Relaxed structures from a DFT study of MeOH adsorbed on bare MgO(100)

They can include metastable forms and reference structures, such as a clean host or a free molecule. Learned potentials proposed many of the starting structures, and made any amorphous part.

A slab (CH4Mg48O49), relaxed in r2SCAN+rVV10 with the first 32 atoms held:
102
Lattice="11.8655 0 0 0 11.8655 0 0 0 21" pbc="T T F"
O 1.464 1.476 5
O 4.431 1.476 5
O 7.397 1.476 5
O 10.364 1.476 5
Mg 2.948 2.96 5.04
Mg 5.915 2.96 5.04
Mg 8.881 2.96 5.04
Mg 11.847 2.96 5.04
O 1.464 4.442 5
O 4.431 4.442 5
O 7.397 4.442 5
O 10.364 4.442 5
Mg 2.948 5.926 5.04
Mg 5.915 5.926 5.04
Mg 8.881 5.926 5.04
Mg 11.847 5.926 5.04
O 1.464 7.408 5
O 4.431 7.408 5
O 7.397 7.408 5
O 10.364 7.408 5
Mg 2.948 8.892 5.04
Mg 5.915 8.892 5.04
Mg 8.881 8.892 5.04
Mg 11.847 8.892 5.04
O 1.464 10.375 5
O 4.431 10.375 5
O 7.397 10.375 5
O 10.364 10.375 5
Mg 2.948 11.859 5.04
Mg 5.915 11.859 5.04
Mg 8.881 11.859 5.04
Mg 11.847 11.859 5.04
Mg 1.473 1.472 7.128
Mg 4.429 1.473 7.125
Mg 7.396 1.477 7.119
Mg 10.362 1.479 7.115
O 2.949 2.962 7.119
O 5.916 2.961 7.119
O 8.881 2.96 7.119
O 11.845 2.96 7.117
Mg 1.465 4.442 7.117
Mg 4.433 4.442 7.118
Mg 7.397 4.442 7.119
Mg 10.363 4.443 7.119
O 2.948 5.926 7.118
O 5.915 5.925 7.119
O 8.881 5.925 7.12
O 11.846 5.926 7.12
Mg 1.464 7.408 7.12
Mg 4.433 7.408 7.117
Mg 7.397 7.409 7.119
Mg 10.362 7.407 7.118
O 2.942 8.893 7.124
O 5.917 8.889 7.115
O 8.881 8.891 7.119
O 11.848 8.893 7.123
Mg 1.472 10.38 7.128
Mg 4.427 10.382 7.127
Mg 7.395 10.375 7.117
Mg 10.361 10.373 7.118
O 2.944 11.857 7.14
O 5.917 11.861 7.118
O 8.882 11.859 7.118
O 11.848 11.854 7.122
Mg 11.828 0.005 9.179
O 1.453 1.486 9.231
O 4.447 1.494 9.239
O 7.401 1.476 9.239
O 10.361 1.477 9.239
Mg 2.949 2.966 9.195
Mg 5.916 2.961 9.199
Mg 8.88 2.959 9.199
Mg 11.847 2.963 9.192
O 1.464 4.444 9.239
O 4.431 4.446 9.239
O 7.398 4.443 9.241
O 10.364 4.442 9.24
Mg 2.949 5.924 9.198
Mg 5.914 5.926 9.199
Mg 8.879 5.925 9.2
Mg 11.848 5.922 9.199
O 1.465 7.405 9.241
O 4.433 7.404 9.236
O 7.397 7.409 9.239
O 10.361 7.406 9.241
Mg 2.965 8.878 9.194
Mg 5.914 8.894 9.196
Mg 8.875 8.893 9.199
Mg 11.832 8.876 9.198
O 4.442 10.363 9.213
O 7.4 10.375 9.238
O 10.359 10.376 9.24
Mg 5.918 11.855 9.2
Mg 8.876 11.858 9.198
Mg 2.995 0.029 9.306
O 1.432 10.348 9.292
H 1.907 10.836 10.877
O 2.559 11.391 11.389
H 1.153 1.008 11.817
C 1.876 0.356 12.32
H 2.622 0.983 12.808
H 1.369 11.624 13.082

A slab (CH4Mg48O49), relaxed in r2SCAN+rVV10 with the first 32 atoms held:
102
Lattice="11.8655 0 0 0 11.8655 0 0 0 21" pbc="T T F"
O 1.464 1.476 5
O 4.431 1.476 5
O 7.397 1.476 5
O 10.364 1.476 5
Mg 2.948 2.96 5.04
Mg 5.915 2.96 5.04
Mg 8.881 2.96 5.04
Mg 11.847 2.96 5.04
O 1.464 4.442 5
O 4.431 4.442 5
O 7.397 4.442 5
O 10.364 4.442 5
Mg 2.948 5.926 5.04
Mg 5.915 5.926 5.04
Mg 8.881 5.926 5.04
Mg 11.847 5.926 5.04
O 1.464 7.408 5
O 4.431 7.408 5
O 7.397 7.408 5
O 10.364 7.408 5
Mg 2.948 8.892 5.04
Mg 5.915 8.892 5.04
Mg 8.881 8.892 5.04
Mg 11.847 8.892 5.04
O 1.464 10.375 5
O 4.431 10.375 5
O 7.397 10.375 5
O 10.364 10.375 5
Mg 2.948 11.859 5.04
Mg 5.915 11.859 5.04
Mg 8.881 11.859 5.04
Mg 11.847 11.859 5.04
Mg 1.456 1.472 7.128
Mg 4.433 1.479 7.115
Mg 7.399 1.477 7.119
Mg 10.366 1.473 7.126
O 2.95 2.96 7.117
O 5.914 2.96 7.119
O 8.879 2.961 7.119
O 11.846 2.962 7.119
Mg 1.464 4.442 7.117
Mg 4.432 4.443 7.118
Mg 7.398 4.442 7.119
Mg 10.362 4.442 7.119
O 2.949 5.926 7.12
O 5.914 5.925 7.12
O 8.88 5.925 7.119
O 11.847 5.926 7.119
Mg 1.465 7.408 7.12
Mg 4.433 7.407 7.118
Mg 7.398 7.409 7.119
Mg 10.362 7.408 7.117
O 2.947 8.893 7.123
O 5.913 8.891 7.119
O 8.879 8.889 7.115
O 11.853 8.893 7.124
Mg 1.458 10.38 7.128
Mg 4.434 10.373 7.117
Mg 7.4 10.375 7.117
Mg 10.368 10.382 7.128
O 2.947 11.854 7.122
O 5.913 11.859 7.118
O 8.878 11.861 7.118
O 11.851 11.857 7.14
Mg 2.967 0.005 9.179
O 1.476 1.486 9.232
O 4.434 1.477 9.239
O 7.394 1.476 9.239
O 10.348 1.494 9.239
Mg 2.948 2.963 9.192
Mg 5.915 2.959 9.199
Mg 8.878 2.961 9.2
Mg 11.846 2.966 9.195
O 1.465 4.444 9.239
O 4.431 4.442 9.24
O 7.397 4.443 9.241
O 10.364 4.446 9.239
Mg 2.947 5.922 9.199
Mg 5.916 5.925 9.2
Mg 8.881 5.926 9.199
Mg 11.846 5.924 9.198
O 1.464 7.405 9.241
O 4.434 7.406 9.241
O 7.397 7.409 9.239
O 10.362 7.404 9.237
Mg 2.963 8.875 9.197
Mg 5.92 8.893 9.199
Mg 8.881 8.894 9.196
Mg 11.83 8.878 9.195
O 4.436 10.376 9.24
O 7.395 10.375 9.238
O 10.352 10.363 9.213
Mg 5.919 11.858 9.197
Mg 8.877 11.855 9.2
Mg 11.8 0.029 9.307
O 1.498 10.347 9.292
H 1.022 10.833 10.873
O 0.371 11.388 11.386
H 1.771 1.007 11.823
C 1.054 0.347 12.322
H 0.307 0.964 12.821
H 1.567 11.608 13.075

A slab (CH4Mg48O49), relaxed in r2SCAN+rVV10 with the first 32 atoms held:
102
Lattice="11.8655 0 0 0 11.8655 0 0 0 21" pbc="T T F"
O 1.464 1.476 5
O 4.431 1.476 5
O 7.397 1.476 5
O 10.364 1.476 5
Mg 2.948 2.96 5.04
Mg 5.915 2.96 5.04
Mg 8.881 2.96 5.04
Mg 11.847 2.96 5.04
O 1.464 4.442 5
O 4.431 4.442 5
O 7.397 4.442 5
O 10.364 4.442 5
Mg 2.948 5.926 5.04
Mg 5.915 5.926 5.04
Mg 8.881 5.926 5.04
Mg 11.847 5.926 5.04
O 1.464 7.408 5
O 4.431 7.408 5
O 7.397 7.408 5
O 10.364 7.408 5
Mg 2.948 8.892 5.04
Mg 5.915 8.892 5.04
Mg 8.881 8.892 5.04
Mg 11.847 8.892 5.04
O 1.464 10.375 5
O 4.431 10.375 5
O 7.397 10.375 5
O 10.364 10.375 5
Mg 2.948 11.859 5.04
Mg 5.915 11.859 5.04
Mg 8.881 11.859 5.04
Mg 11.847 11.859 5.04
O 2.947 -0.001 7.124
Mg 1.46 1.469 7.128
Mg 4.432 1.477 7.119
Mg 7.398 1.476 7.117
Mg 10.368 1.468 7.129
O 2.946 2.959 7.123
O 5.914 2.96 7.12
O 8.88 2.961 7.117
O 11.852 2.959 7.122
Mg 1.467 4.445 7.118
Mg 4.433 4.444 7.118
Mg 7.397 4.443 7.119
Mg 10.361 4.445 7.115
O 2.949 5.925 7.119
O 5.915 5.926 7.12
O 8.88 5.925 7.119
O 11.847 5.924 7.119
Mg 1.465 7.411 7.118
Mg 4.431 7.41 7.118
Mg 7.397 7.409 7.119
Mg 10.363 7.41 7.119
O 2.951 8.89 7.115
O 5.915 8.891 7.119
O 8.879 8.89 7.118
O 11.844 8.889 7.118
Mg 1.458 10.379 7.127
Mg 4.431 10.373 7.117
Mg 7.398 10.374 7.119
Mg 10.367 10.377 7.125
O 5.914 11.859 7.118
O 8.878 11.857 7.119
O 11.849 11.862 7.14
O 4.435 1.476 9.24
O 7.396 1.476 9.239
O 10.354 1.488 9.232
Mg 2.965 2.975 9.198
Mg 5.918 2.958 9.199
Mg 8.877 2.959 9.193
Mg 11.835 2.979 9.179
O 1.464 4.447 9.24
O 4.434 4.445 9.241
O 7.398 4.442 9.24
O 10.363 4.445 9.239
Mg 2.947 5.931 9.199
Mg 5.915 5.927 9.2
Mg 8.88 5.927 9.199
Mg 11.847 5.93 9.198
O 1.465 7.406 9.238
O 4.431 7.409 9.239
O 7.397 7.408 9.241
O 10.364 7.405 9.239
Mg 2.946 8.892 9.196
Mg 5.914 8.892 9.199
Mg 8.879 8.89 9.199
Mg 11.85 8.888 9.2
O 1.477 10.364 9.213
O 4.436 10.373 9.236
O 7.394 10.375 9.239
O 10.346 10.359 9.239
Mg 2.962 11.841 9.195
Mg 5.916 11.858 9.198
Mg 8.874 11.858 9.195
O 1.493 1.509 9.293
Mg 11.811 11.811 9.307
H 1.007 1.034 10.869
O 0.455 0.381 11.385
H 10.833 1.777 11.827
C 11.497 1.06 12.323
H 10.883 0.312 12.823
H 0.236 1.575 13.075

A slab (CH4Mg48O49), relaxed in r2SCAN+rVV10 with the first 32 atoms held:
102
Lattice="11.8655 0 0 0 11.8655 0 0 0 21" pbc="T T F"
O 1.464 1.476 5
O 4.431 1.476 5
O 7.397 1.476 5
O 10.364 1.476 5
Mg 2.948 2.96 5.04
Mg 5.915 2.96 5.04
Mg 8.881 2.96 5.04
Mg 11.847 2.96 5.04
O 1.464 4.442 5
O 4.431 4.442 5
O 7.397 4.442 5
O 10.364 4.442 5
Mg 2.948 5.926 5.04
Mg 5.915 5.926 5.04
Mg 8.881 5.926 5.04
Mg 11.847 5.926 5.04
O 1.464 7.408 5
O 4.431 7.408 5
O 7.397 7.408 5
O 10.364 7.408 5
Mg 2.948 8.892 5.04
Mg 5.915 8.892 5.04
Mg 8.881 8.892 5.04
Mg 11.847 8.892 5.04
O 1.464 10.375 5
O 4.431 10.375 5
O 7.397 10.375 5
O 10.364 10.375 5
Mg 2.948 11.859 5.04
Mg 5.915 11.859 5.04
Mg 8.881 11.859 5.04
Mg 11.847 11.859 5.04
Mg 1.462 1.473 7.125
Mg 4.429 1.477 7.119
Mg 7.395 1.479 7.115
Mg 10.372 1.472 7.128
O 2.95 2.961 7.119
O 5.914 2.96 7.119
O 8.879 2.96 7.117
O 11.848 2.962 7.119
Mg 1.466 4.442 7.119
Mg 4.431 4.442 7.119
Mg 7.397 4.443 7.118
Mg 10.364 4.442 7.117
O 2.949 5.925 7.119
O 5.914 5.925 7.12
O 8.88 5.926 7.12
O 11.847 5.926 7.119
Mg 1.467 7.408 7.117
Mg 4.43 7.409 7.118
Mg 7.395 7.407 7.118
Mg 10.363 7.408 7.12
O 2.95 8.889 7.115
O 5.915 8.891 7.119
O 8.881 8.893 7.123
O 11.841 8.892 7.124
Mg 1.461 10.382 7.128
Mg 4.429 10.375 7.117
Mg 7.395 10.373 7.117
Mg 10.371 10.38 7.128
O 2.951 11.861 7.118
O 5.916 11.859 7.118
O 8.881 11.854 7.122
O 11.843 11.857 7.14
Mg 8.861 0.005 9.178
O 1.48 1.494 9.239
O 4.435 1.476 9.239
O 7.395 1.477 9.239
O 10.352 1.486 9.231
Mg 2.95 2.961 9.199
Mg 5.913 2.959 9.199
Mg 8.881 2.962 9.192
Mg 11.848 2.966 9.195
O 1.465 4.446 9.239
O 4.432 4.443 9.24
O 7.397 4.442 9.24
O 10.364 4.444 9.239
Mg 2.948 5.926 9.199
Mg 5.913 5.925 9.199
Mg 8.881 5.922 9.199
Mg 11.848 5.924 9.198
O 1.466 7.404 9.236
O 4.431 7.409 9.239
O 7.395 7.406 9.241
O 10.364 7.404 9.24
Mg 2.948 8.894 9.196
Mg 5.909 8.893 9.198
Mg 8.865 8.875 9.197
Mg 11.864 8.877 9.194
O 1.476 10.364 9.214
O 4.434 10.375 9.238
O 7.393 10.376 9.24
Mg 2.952 11.855 9.2
Mg 5.909 11.858 9.197
Mg 0.028 0.029 9.307
O 10.331 10.347 9.292
H 10.807 10.831 10.873
O 11.453 11.389 11.388
H 10.031 0.992 11.818
C 10.759 0.345 12.32
H 11.497 0.976 12.814
H 10.254 11.604 13.077
